Relaxed structures from a DFT study of these cases:
- a 2-atom Cu cluster on Si(100)-(2×1), with one H on each dimer atom
- a single Cu adatom on Si(100)-(2×1), with one H on each dimer atom
- a 3-atom Cu cluster on Si(100)-(2×1), with one H on each dimer atom
- a 4-atom Cu cluster on Si(100)-(2×1), with one H on each dimer atom
- a 5-atom Cu cluster on Si(100)-(2×1), with one H on each dimer atom
- a 6-atom Cu cluster on Si(100)-(2×1), with one H on each dimer atom

They can include metastable forms and reference structures, such as a clean host or a free molecule. Learned potentials proposed many of the starting structures, and made any amorphous part.

A slab (Cu6H24Si56), relaxed in r2SCAN+rVV10 with the first 32 atoms held:
86
Lattice="10.8715 0 0 0 10.8715 0 0 0 28.8" pbc="T T F"
H 0.804 0.807 2.006
H 6.238 0.805 2
H 1.911 1.913 2.006
H 7.349 1.916 2
H 3.522 3.525 2.006
H 8.956 3.523 2
H 4.629 4.631 2.006
H 10.066 4.633 2
H 0.802 6.241 2
H 6.24 6.243 2.006
H 7.347 7.349 2.006
H 1.913 7.351 2
H 3.52 8.959 2
H 8.958 8.961 2.006
H 4.631 10.069 2
H 10.064 10.067 2.006
Si -0.001 0.001 2.928
Si 5.434 0.001 2.928
Si 2.716 2.719 2.928
Si 8.152 2.719 2.928
Si -0.001 5.437 2.928
Si 5.434 5.437 2.928
Si 2.716 8.155 2.928
Si 8.152 8.155 2.928
Si 4.076 1.36 4.287
Si 9.511 1.36 4.287
Si 1.358 4.078 4.287
Si 6.793 4.078 4.287
Si 4.076 6.796 4.287
Si 9.511 6.796 4.287
Si 1.358 9.514 4.287
Si 6.793 9.514 4.287
Si 8.131 0.018 5.642
Si 5.44 2.711 5.642
Si 10.864 2.727 5.642
Si 8.173 5.42 5.641
Si 2.695 5.474 5.647
Si 0.02 8.147 5.638
Si 5.413 8.163 5.639
Si 2.739 10.835 5.647
Si 1.36 1.337 6.936
Si 4.074 4.102 6.936
Si 6.784 6.787 6.933
Si 9.521 9.522 6.932
Si 6.777 1.356 7.051
Si 9.528 4.082 7.05
Si 1.382 6.853 7.074
Si 4.051 9.456 7.075
Si 2.716 2.719 8.226
Si 8.153 8.155 8.221
Si 5.435 5.446 8.292
Si 10.87 10.864 8.29
Si 8.152 2.719 8.394
Si 0.024 5.487 8.424
Si 5.409 10.822 8.424
Si 2.717 8.155 8.575
Si 9.537 1.338 9.681
Si 3.99 1.397 9.747
Si 1.443 4.041 9.747
Si 6.768 4.1 9.681
Si 9.4 6.875 9.765
Si 6.905 9.434 9.764
Si 4.126 6.663 9.867
Si 1.307 9.648 9.865
Cu 0.599 6.157 10.675
Cu 4.837 10.157 10.676
Si 2.052 0.783 10.928
Si 0.329 2.388 10.932
Si 5.105 3.05 10.932
Si 3.381 4.654 10.928
Si 7.7 5.818 10.964
Si 6.09 7.58 10.975
Si 10.217 8.73 10.975
Si 8.606 10.491 10.964
Cu 3.982 8.072 11.813
Cu 1.454 8.243 11.812
Cu 2.42 6.235 12.218
Cu 3.018 10.079 12.221
H 5.492 2.657 12.319
H 10.813 2.78 12.318
H 8.112 5.44 12.348
H 8.193 10.869 12.347
H 2.291 0.63 12.516
H 3.14 4.809 12.516
H 5.672 7.802 12.454
H 10.634 8.505 12.454

A slab (Cu6H24Si56), relaxed in r2SCAN+rVV10 with the first 32 atoms held:
86
Lattice="10.8715 0 0 0 10.8715 0 0 0 28.8" pbc="T T F"
H 0.804 0.807 2.006
H 6.238 0.805 2
H 1.911 1.913 2.006
H 7.349 1.916 2
H 3.522 3.525 2.006
H 8.956 3.523 2
H 4.629 4.631 2.006
H 10.066 4.633 2
H 0.802 6.241 2
H 6.24 6.243 2.006
H 7.347 7.349 2.006
H 1.913 7.351 2
H 3.52 8.959 2
H 8.958 8.961 2.006
H 4.631 10.069 2
H 10.064 10.067 2.006
Si -0.001 0.001 2.928
Si 5.434 0.001 2.928
Si 2.716 2.719 2.928
Si 8.152 2.719 2.928
Si -0.001 5.437 2.928
Si 5.434 5.437 2.928
Si 2.716 8.155 2.928
Si 8.152 8.155 2.928
Si 4.076 1.36 4.287
Si 9.511 1.36 4.287
Si 1.358 4.078 4.287
Si 6.793 4.078 4.287
Si 4.076 6.796 4.287
Si 9.511 6.796 4.287
Si 1.358 9.514 4.287
Si 6.793 9.514 4.287
Si 8.137 0.025 5.645
Si 5.464 2.699 5.642
Si 10.85 2.742 5.64
Si 8.173 5.419 5.642
Si 2.685 5.458 5.639
Si 0.016 8.127 5.642
Si 5.416 8.175 5.649
Si 2.739 10.847 5.645
Si 1.353 1.355 6.921
Si 4.069 4.075 6.902
Si 6.807 6.805 6.934
Si 9.503 9.502 6.916
Si 6.798 1.361 7.089
Si 9.523 4.091 7.062
Si 1.324 6.765 7.081
Si 4.069 9.505 7.086
Si 2.742 2.69 8.226
Si 5.404 5.456 8.211
Si 10.866 10.856 8.225
Si 8.168 8.154 8.265
Si 5.444 0.003 8.47
Si 8.171 2.748 8.461
Si 10.848 5.399 8.525
Si 2.688 8.119 8.456
Si 4.033 1.423 9.722
Si 6.635 4.196 9.748
Si 4.112 6.713 9.72
Si 6.855 9.45 9.713
Si 1.295 9.57 9.705
Si 9.622 1.253 9.768
Si 1.487 3.95 9.758
Si 9.412 6.811 9.84
Cu 8.543 3.203 10.756
Si 2.308 0.415 10.941
Si 5.822 7.74 10.947
Si 10.331 8.74 10.918
Si 0.597 2.09 10.967
Si 4.913 3.212 10.979
Cu 10.517 4.753 10.953
Si 3.233 4.922 10.983
Si 7.484 6.025 10.974
Si 8.613 10.391 10.969
Cu 10.301 6.775 12.169
H 5.406 8.163 12.317
H 2.713 10.862 12.315
H 5.333 2.836 12.36
H 2.838 5.31 12.37
H 10.725 8.379 12.422
H 8.27 10.752 12.375
H 0.499 2.07 12.624
Cu 10.062 2.962 12.596
Cu 8.696 4.83 12.562
H 7.548 5.919 12.622
Cu 10.782 4.977 13.621

A slab (Cu6H24Si56), relaxed in r2SCAN+rVV10 with the first 32 atoms held:
86
Lattice="10.8715 0 0 0 10.8715 0 0 0 28.8" pbc="T T F"
H 0.804 0.807 2.006
H 6.238 0.805 2
H 1.911 1.913 2.006
H 7.349 1.916 2
H 3.522 3.525 2.006
H 8.956 3.523 2
H 4.629 4.631 2.006
H 10.066 4.633 2
H 0.802 6.241 2
H 6.24 6.243 2.006
H 7.347 7.349 2.006
H 1.913 7.351 2
H 3.52 8.959 2
H 8.958 8.961 2.006
H 4.631 10.069 2
H 10.064 10.067 2.006
Si -0.001 0.001 2.928
Si 5.434 0.001 2.928
Si 2.716 2.719 2.928
Si 8.152 2.719 2.928
Si -0.001 5.437 2.928
Si 5.434 5.437 2.928
Si 2.716 8.155 2.928
Si 8.152 8.155 2.928
Si 4.076 1.36 4.287
Si 9.511 1.36 4.287
Si 1.358 4.078 4.287
Si 6.793 4.078 4.287
Si 4.076 6.796 4.287
Si 9.511 6.796 4.287
Si 1.358 9.514 4.287
Si 6.793 9.514 4.287
Si 8.134 0.031 5.642
Si 5.465 2.7 5.642
Si 10.852 2.736 5.638
Si 8.169 5.419 5.638
Si 2.687 5.457 5.644
Si 0.019 8.125 5.643
Si 5.411 8.178 5.648
Si 2.74 10.849 5.648
Si 1.359 1.361 6.927
Si 4.077 4.078 6.908
Si 6.794 6.797 6.927
Si 9.512 9.515 6.908
Si 6.803 1.37 7.092
Si 9.513 4.08 7.054
Si 1.346 6.785 7.095
Si 4.073 9.511 7.092
Si 2.734 2.717 8.228
Si 5.417 5.444 8.229
Si 8.15 8.172 8.228
Si 0.006 10.855 8.229
Si 5.449 0.015 8.473
Si 8.18 2.747 8.479
Si 10.844 5.411 8.482
Si 2.699 8.137 8.481
Si 4.032 1.441 9.717
Si 4.126 6.717 9.729
Si 6.874 9.47 9.717
Si 1.279 9.564 9.729
Si 9.633 1.25 9.774
Si 1.484 3.966 9.788
Si 6.683 4.199 9.775
Si 9.399 6.923 9.788
Cu 8.649 3.215 10.794
Cu 10.461 5.028 10.794
Si 2.309 0.419 10.936
Si 5.852 7.748 10.936
Si 0.611 2.107 10.964
Si 4.937 3.216 10.984
Si 3.246 4.926 10.995
Si 7.54 6.05 10.964
Si 10.36 8.685 10.995
Si 8.649 10.375 10.984
H 2.717 0.012 12.314
H 5.445 8.155 12.314
H 5.335 2.817 12.366
H 2.834 5.313 12.383
H 10.747 8.272 12.383
H 8.25 10.773 12.366
H 0.554 2.154 12.618
Cu 10.329 3.283 12.56
Cu 8.716 4.895 12.56
H 7.587 5.991 12.617
Cu 0.118 5.557 13.046
Cu 9.701 4.268 14.608

A slab (Cu6H24Si56), relaxed in r2SCAN+rVV10 with the first 32 atoms held:
86
Lattice="10.8715 0 0 0 10.8715 0 0 0 28.8" pbc="T T F"
H 0.804 0.807 2.006
H 6.238 0.805 2
H 1.911 1.913 2.006
H 7.349 1.916 2
H 3.522 3.525 2.006
H 8.956 3.523 2
H 4.629 4.631 2.006
H 10.066 4.633 2
H 0.802 6.241 2
H 6.24 6.243 2.006
H 7.347 7.349 2.006
H 1.913 7.351 2
H 3.52 8.959 2
H 8.958 8.961 2.006
H 4.631 10.069 2
H 10.064 10.067 2.006
Si -0.001 0.001 2.928
Si 5.434 0.001 2.928
Si 2.716 2.719 2.928
Si 8.152 2.719 2.928
Si -0.001 5.437 2.928
Si 5.434 5.437 2.928
Si 2.716 8.155 2.928
Si 8.152 8.155 2.928
Si 4.076 1.36 4.287
Si 9.511 1.36 4.287
Si 1.358 4.078 4.287
Si 6.793 4.078 4.287
Si 4.076 6.796 4.287
Si 9.511 6.796 4.287
Si 1.358 9.514 4.287
Si 6.793 9.514 4.287
Si 8.132 0.032 5.643
Si 5.463 2.701 5.648
Si 10.857 2.734 5.639
Si 8.172 5.414 5.639
Si 2.683 5.46 5.645
Si 0.018 8.132 5.644
Si 5.409 8.177 5.642
Si 2.745 10.843 5.644
Si 1.363 1.348 6.921
Si 4.063 4.074 6.913
Si 6.787 6.794 6.916
Si 9.516 9.524 6.915
Si 6.803 1.365 7.098
Si 9.52 4.077 7.06
Si 1.348 6.799 7.096
Si 4.075 9.506 7.091
Si 2.741 2.684 8.232
Si 5.407 5.446 8.221
Si 8.128 8.187 8.212
Si 0.024 10.852 8.244
Si 5.445 0.004 8.475
Si 8.208 2.721 8.479
Si 10.853 5.417 8.48
Si 2.696 8.151 8.494
Si 4.013 1.404 9.729
Si 1.437 3.928 9.722
Si 6.724 4.197 9.714
Si 4.158 6.756 9.731
Si 9.393 6.945 9.733
Si 6.88 9.474 9.726
Si 9.711 1.261 9.8
Si 1.295 9.583 9.763
Cu 8.724 3.176 10.773
Cu 10.301 5.049 10.807
Si 5 3.175 10.92
Si 3.331 4.869 10.861
Si 2.269 0.461 11
Si 7.591 5.998 10.955
Si 5.907 7.73 10.953
Si 10.357 8.677 10.981
Si 8.664 10.387 10.976
Si 0.58 2.182 11.18
Cu 1.431 4.32 12.086
H 5.364 2.837 12.327
H 5.486 8.134 12.328
H 2.758 10.855 12.329
H 2.888 5.142 12.367
H 10.712 8.183 12.364
H 8.264 10.771 12.362
Cu 8.546 4.761 12.612
H 7.532 5.952 12.649
Cu 10.266 3.317 12.764
Cu 10.723 5.809 13.033
H 9.019 3.749 13.81

A slab (Cu6H24Si56), relaxed in PBEsol with the first 32 atoms held:
86
Lattice="10.8715 0 0 0 10.8715 0 0 0 28.8" pbc="T T F"
H 0.804 0.807 2.006
H 6.238 0.805 2
H 1.911 1.913 2.006
H 7.349 1.916 2
H 3.522 3.525 2.006
H 8.956 3.523 2
H 4.629 4.631 2.006
H 10.066 4.633 2
H 0.802 6.241 2
H 6.24 6.243 2.006
H 7.347 7.349 2.006
H 1.913 7.351 2
H 3.52 8.959 2
H 8.958 8.961 2.006
H 4.631 10.069 2
H 10.064 10.067 2.006
Si -0.001 0.001 2.928
Si 5.434 0.001 2.928
Si 2.716 2.719 2.928
Si 8.152 2.719 2.928
Si -0.001 5.437 2.928
Si 5.434 5.437 2.928
Si 2.716 8.155 2.928
Si 8.152 8.155 2.928
Si 4.076 1.36 4.287
Si 9.511 1.36 4.287
Si 1.358 4.078 4.287
Si 6.793 4.078 4.287
Si 4.076 6.796 4.287
Si 9.511 6.796 4.287
Si 1.358 9.514 4.287
Si 6.793 9.514 4.287
Si 8.135 0.018 5.638
Si 5.436 2.717 5.636
Si 10.869 2.721 5.635
Si 8.169 5.42 5.638
Si 2.69 5.48 5.645
Si 0.019 8.151 5.633
Si 5.414 8.159 5.633
Si 2.744 10.829 5.645
Si 1.361 1.329 6.931
Si 4.072 4.109 6.932
Si 6.777 6.781 6.933
Si 9.528 9.528 6.933
Si 6.783 1.368 7.031
Si 9.521 4.07 7.031
Si 1.387 6.872 7.068
Si 4.045 9.438 7.069
Si 2.716 2.719 8.212
Si 8.153 8.155 8.205
Si 5.42 5.453 8.304
Si 0.013 10.857 8.303
Si 8.152 2.719 8.385
Si 0.011 5.492 8.377
Si 5.422 10.817 8.377
Si 2.717 8.154 8.595
Si 9.532 1.332 9.671
Si 4.005 1.387 9.712
Si 1.428 4.051 9.712
Si 6.773 4.106 9.671
Si 9.391 6.867 9.738
Si 6.914 9.443 9.738
Si 4.094 6.643 9.894
Si 1.338 9.666 9.892
Cu 0.652 6.211 10.556
Cu 4.783 10.1 10.557
Si 2.042 0.871 10.887
Si 0.297 2.427 10.906
Si 5.136 3.01 10.907
Si 3.391 4.566 10.888
Si 7.688 5.833 10.95
Si 6.08 7.593 10.938
Si 10.226 8.716 10.938
Si 8.617 10.475 10.949
Cu 3.991 8.096 11.795
Cu 1.443 8.216 11.796
Cu 2.49 6.222 12.096
Cu 2.945 10.089 12.098
H 5.505 2.612 12.309
H 10.8 2.825 12.309
H 8.107 5.465 12.347
H 8.2 10.843 12.346
H 5.646 7.856 12.432
H 10.658 8.45 12.433
H 2.352 0.678 12.482
H 3.08 4.761 12.482

A slab (Cu6H24Si56), relaxed in rev-vdW-DF2 with the first 32 atoms held:
86
Lattice="10.8715 0 0 0 10.8715 0 0 0 28.8" pbc="T T F"
H 0.804 0.807 2.006
H 6.238 0.805 2
H 1.911 1.913 2.006
H 7.349 1.916 2
H 3.522 3.525 2.006
H 8.956 3.523 2
H 4.629 4.631 2.006
H 10.066 4.633 2
H 0.802 6.241 2
H 6.24 6.243 2.006
H 7.347 7.349 2.006
H 1.913 7.351 2
H 3.52 8.959 2
H 8.958 8.961 2.006
H 4.631 10.069 2
H 10.064 10.067 2.006
Si -0.001 0.001 2.928
Si 5.434 0.001 2.928
Si 2.716 2.719 2.928
Si 8.152 2.719 2.928
Si -0.001 5.437 2.928
Si 5.434 5.437 2.928
Si 2.716 8.155 2.928
Si 8.152 8.155 2.928
Si 4.076 1.36 4.287
Si 9.511 1.36 4.287
Si 1.358 4.078 4.287
Si 6.793 4.078 4.287
Si 4.076 6.796 4.287
Si 9.511 6.796 4.287
Si 1.358 9.514 4.287
Si 6.793 9.514 4.287
Si 8.133 0.017 5.65
Si 5.44 2.711 5.651
Si 10.865 2.727 5.65
Si 8.172 5.421 5.65
Si 2.695 5.475 5.658
Si 0.023 8.146 5.65
Si 5.411 8.164 5.651
Si 2.739 10.835 5.659
Si 1.359 1.337 6.954
Si 4.074 4.102 6.955
Si 6.783 6.789 6.951
Si 9.521 9.521 6.951
Si 6.772 1.349 7.063
Si 9.533 4.089 7.063
Si 1.385 6.853 7.099
Si 4.048 9.456 7.099
Si 2.716 2.719 8.255
Si 5.436 5.445 8.318
Si 8.153 8.155 8.253
Si 10.868 10.865 8.317
Si 8.152 2.719 8.4
Si 0.028 5.491 8.457
Si 5.405 10.819 8.457
Si 2.717 8.155 8.616
Si 9.53 1.345 9.705
Si 6.775 4.094 9.705
Si 3.989 1.394 9.782
Si 1.444 4.045 9.782
Si 9.416 6.879 9.802
Si 6.889 9.431 9.802
Si 4.139 6.668 9.911
Si 1.294 9.642 9.909
Cu 0.595 6.131 10.79
Cu 4.84 10.182 10.791
Si 2.047 0.773 10.98
Si 0.32 2.391 10.97
Si 5.114 3.047 10.97
Si 3.386 4.665 10.98
Si 7.724 5.797 11.003
Si 6.108 7.557 11.022
Si 10.198 8.752 11.022
Si 8.582 10.512 11.003
Cu 3.98 8.067 11.93
Cu 1.455 8.246 11.93
H 8.171 0.031 12.395
H 5.509 2.655 12.365
H 10.796 2.783 12.365
H 8.134 5.407 12.395
Cu 2.402 6.208 12.38
Cu 3.034 10.106 12.382
H 5.715 7.8 12.513
H 10.592 8.51 12.513
H 2.284 0.683 12.584
H 3.147 4.755 12.584

A slab (Cu6H24Si56), relaxed in PBEsol with the first 32 atoms held:
86
Lattice="10.8715 0 0 0 10.8715 0 0 0 28.8" pbc="T T F"
H 0.804 0.807 2.006
H 6.238 0.805 2
H 1.911 1.913 2.006
H 7.349 1.916 2
H 3.522 3.525 2.006
H 8.956 3.523 2
H 4.629 4.631 2.006
H 10.066 4.633 2
H 0.802 6.241 2
H 6.24 6.243 2.006
H 7.347 7.349 2.006
H 1.913 7.351 2
H 3.52 8.959 2
H 8.958 8.961 2.006
H 4.631 10.069 2
H 10.064 10.067 2.006
Si -0.001 0.001 2.928
Si 5.434 0.001 2.928
Si 2.716 2.719 2.928
Si 8.152 2.719 2.928
Si -0.001 5.437 2.928
Si 5.434 5.437 2.928
Si 2.716 8.155 2.928
Si 8.152 8.155 2.928
Si 4.076 1.36 4.287
Si 9.511 1.36 4.287
Si 1.358 4.078 4.287
Si 6.793 4.078 4.287
Si 4.076 6.796 4.287
Si 9.511 6.796 4.287
Si 1.358 9.514 4.287
Si 6.793 9.514 4.287
Si 8.132 0.033 5.639
Si 5.467 2.699 5.639
Si 10.852 2.735 5.633
Si 8.168 5.419 5.633
Si 2.687 5.458 5.64
Si 0.02 8.125 5.64
Si 5.409 8.179 5.646
Si 2.741 10.848 5.646
Si 1.358 1.358 6.921
Si 4.079 4.079 6.9
Si 6.792 6.796 6.921
Si 9.512 9.517 6.9
Si 9.51 4.077 7.04
Si 6.803 1.37 7.088
Si 1.349 6.787 7.088
Si 4.075 9.513 7.09
Si 2.736 2.715 8.218
Si 5.417 5.442 8.226
Si 8.148 8.174 8.218
Si 0.004 10.855 8.226
Si 5.45 0.017 8.468
Si 8.181 2.748 8.471
Si 10.841 5.408 8.462
Si 2.701 8.139 8.472
Si 4.032 1.444 9.708
Si 4.125 6.718 9.718
Si 6.878 9.471 9.708
Si 1.28 9.563 9.718
Si 9.626 1.251 9.768
Si 1.482 3.969 9.766
Si 6.685 4.193 9.768
Si 9.402 6.92 9.767
Cu 8.659 3.225 10.769
Cu 10.461 5.027 10.76
Si 2.309 0.421 10.92
Si 0.616 2.106 10.941
Si 7.539 6.054 10.941
Si 5.854 7.747 10.92
Si 4.926 3.226 10.971
Si 3.237 4.931 10.977
Si 10.364 8.675 10.978
Si 8.659 10.364 10.971
H 2.713 0.017 12.313
H 5.45 8.151 12.313
H 5.321 2.828 12.366
H 2.784 5.317 12.369
H 10.75 8.222 12.369
H 8.261 10.759 12.366
Cu 10.345 3.293 12.53
Cu 8.726 4.912 12.529
H 0.557 2.151 12.612
H 7.584 5.995 12.611
Cu 0.134 5.573 13.001
Cu 9.726 4.293 14.573

A slab (Cu6H24Si56), relaxed in rev-vdW-DF2 with the first 32 atoms held:
86
Lattice="10.8715 0 0 0 10.8715 0 0 0 28.8" pbc="T T F"
H 0.804 0.807 2.006
H 6.238 0.805 2
H 1.911 1.913 2.006
H 7.349 1.916 2
H 3.522 3.525 2.006
H 8.956 3.523 2
H 4.629 4.631 2.006
H 10.066 4.633 2
H 0.802 6.241 2
H 6.24 6.243 2.006
H 7.347 7.349 2.006
H 1.913 7.351 2
H 3.52 8.959 2
H 8.958 8.961 2.006
H 4.631 10.069 2
H 10.064 10.067 2.006
Si -0.001 0.001 2.928
Si 5.434 0.001 2.928
Si 2.716 2.719 2.928
Si 8.152 2.719 2.928
Si -0.001 5.437 2.928
Si 5.434 5.437 2.928
Si 2.716 8.155 2.928
Si 8.152 8.155 2.928
Si 4.076 1.36 4.287
Si 9.511 1.36 4.287
Si 1.358 4.078 4.287
Si 6.793 4.078 4.287
Si 4.076 6.796 4.287
Si 9.511 6.796 4.287
Si 1.358 9.514 4.287
Si 6.793 9.514 4.287
Si 8.135 0.031 5.652
Si 5.465 2.702 5.652
Si 10.852 2.737 5.65
Si 8.17 5.418 5.65
Si 2.686 5.456 5.654
Si 0.018 8.124 5.654
Si 5.412 8.177 5.657
Si 2.739 10.85 5.657
Si 1.36 1.361 6.946
Si 4.077 4.079 6.927
Si 6.794 6.798 6.946
Si 9.512 9.515 6.927
Si 6.808 1.374 7.107
Si 9.514 4.081 7.077
Si 1.34 6.779 7.114
Si 4.072 9.51 7.108
Si 2.737 2.714 8.258
Si 5.414 5.448 8.257
Si 8.147 8.175 8.258
Si 0.01 10.852 8.256
Si 5.452 0.018 8.489
Si 8.184 2.75 8.511
Si 10.84 5.407 8.525
Si 2.695 8.133 8.5
Si 4.041 1.438 9.749
Si 6.871 9.48 9.749
Si 9.639 1.25 9.809
Si 1.488 3.958 9.829
Si 6.683 4.205 9.809
Si 4.118 6.72 9.761
Si 9.392 6.926 9.829
Si 1.281 9.556 9.761
Cu 8.643 3.208 10.863
Cu 10.474 5.04 10.876
Si 2.329 0.4 10.976
Si 0.627 2.09 11.013
Si 4.943 3.212 11.028
Si 3.249 4.927 11.041
Si 7.523 6.065 11.012
Si 5.833 7.767 10.976
Si 10.36 8.687 11.041
Si 8.645 10.381 11.028
H 5.345 2.805 12.417
H 2.837 5.321 12.436
H 5.417 8.183 12.36
H 10.755 8.275 12.436
H 8.238 10.783 12.417
H 2.745 10.855 12.36
Cu 10.333 3.263 12.646
Cu 8.695 4.899 12.646
H 0.566 2.121 12.678
H 7.554 6.004 12.677
Cu 0.126 5.565 13.162
Cu 9.675 4.242 14.726
